Relaxed point defects in YCo3O6 (C2/m)

Each is one defect in a periodic cell, named by the atoms that it adds and removes. Nearby atoms may have rearranged, and its site needn't be the most stable one. Unless it was free, the lattice is the bulk crystal's, which may come from another functional.

One interstitial He atom (Co24HeO48Y8), relaxed in r2SCAN with the lattice free:
81
Lattice="-9.7678 0 -0.0082 1.626 -8.4514 -5.2133 0 -16.9029 0" pbc="T T T"
O -7.343 -22.506 -3.605
O -2.466 -22.529 -3.615
O -4.89 -21.126 -3.609
O -0.003 -21.128 -3.606
O -7.347 -19.726 -3.622
O -2.467 -19.736 -3.627
O -4.905 -18.299 -3.623
O -0.022 -18.302 -3.626
O -7.328 -16.903 -3.621
O -2.449 -16.901 -3.617
O -4.897 -15.502 -3.629
O -0.021 -15.501 -3.625
O -7.344 -14.071 -3.632
O -2.463 -14.07 -3.627
O -4.887 -12.674 -3.612
O -0.002 -12.669 -3.613
O -7.345 -11.275 -3.62
O -2.467 -11.268 -3.626
O -4.907 -9.848 -3.619
O -0.021 -9.844 -3.617
O -7.317 -8.464 -3.593
O -2.448 -8.447 -3.606
O -4.909 -7.051 -3.62
O -0.042 -7.054 -3.597
Co -6.528 -21.121 -2.611
Co -1.646 -21.128 -2.615
Co -4.087 -19.705 -2.619
Co 0.797 -19.703 -2.614
Co -6.527 -18.32 -2.621
Co -1.647 -18.325 -2.627
Co -4.084 -16.9 -2.622
Co 0.798 -16.902 -2.622
Co -6.523 -15.479 -2.631
Co -1.645 -15.478 -2.624
Co -4.083 -14.096 -2.621
Co 0.8 -14.095 -2.621
Co -6.527 -12.676 -2.62
Co -1.644 -12.67 -2.625
Co -4.086 -11.253 -2.617
Co 0.799 -11.252 -2.614
Co -6.526 -9.874 -2.609
Co -1.646 -9.869 -2.615
Co 0.797 -8.45 -2.605
Co -4.088 -8.449 -2.614
Co -6.528 -7.026 -2.612
Co -1.649 -7.028 -2.604
Co -4.089 -5.644 -2.614
Co 0.796 -5.643 -2.606
O -8.152 -18.295 -1.618
O -3.266 -18.299 -1.616
O -5.724 -16.898 -1.63
O -0.856 -16.916 -1.643
O -8.13 -15.506 -1.639
O -3.263 -15.502 -1.615
O -5.707 -14.077 -1.62
O -0.83 -14.054 -1.63
O -8.17 -12.677 -1.63
O -3.283 -12.674 -1.627
O -5.705 -11.284 -1.609
O -0.826 -11.274 -1.614
O -8.151 -9.851 -1.609
O -3.267 -9.847 -1.612
O -0.845 -8.452 -1.615
O -5.723 -8.449 -1.619
O -8.152 -7.05 -1.611
O -3.276 -7.05 -1.606
O -5.709 -5.618 -1.609
O -0.828 -5.619 -1.603
O -8.17 -4.218 -1.623
O -3.286 -4.223 -1.624
O -5.706 -2.816 -1.61
O -0.827 -2.824 -1.615
Y -7.326 -16.909 -0.013
Y -2.472 -16.909 -0.01
He -0.015 -15.503 -0.007
Y -4.899 -12.684 -0.011
Y -0.015 -12.654 -0.007
Y -7.338 -8.448 -0.012
Y -2.461 -8.448 -0.01
Y -4.899 -4.218 -0.011
Y -0.015 -4.218 -0.007
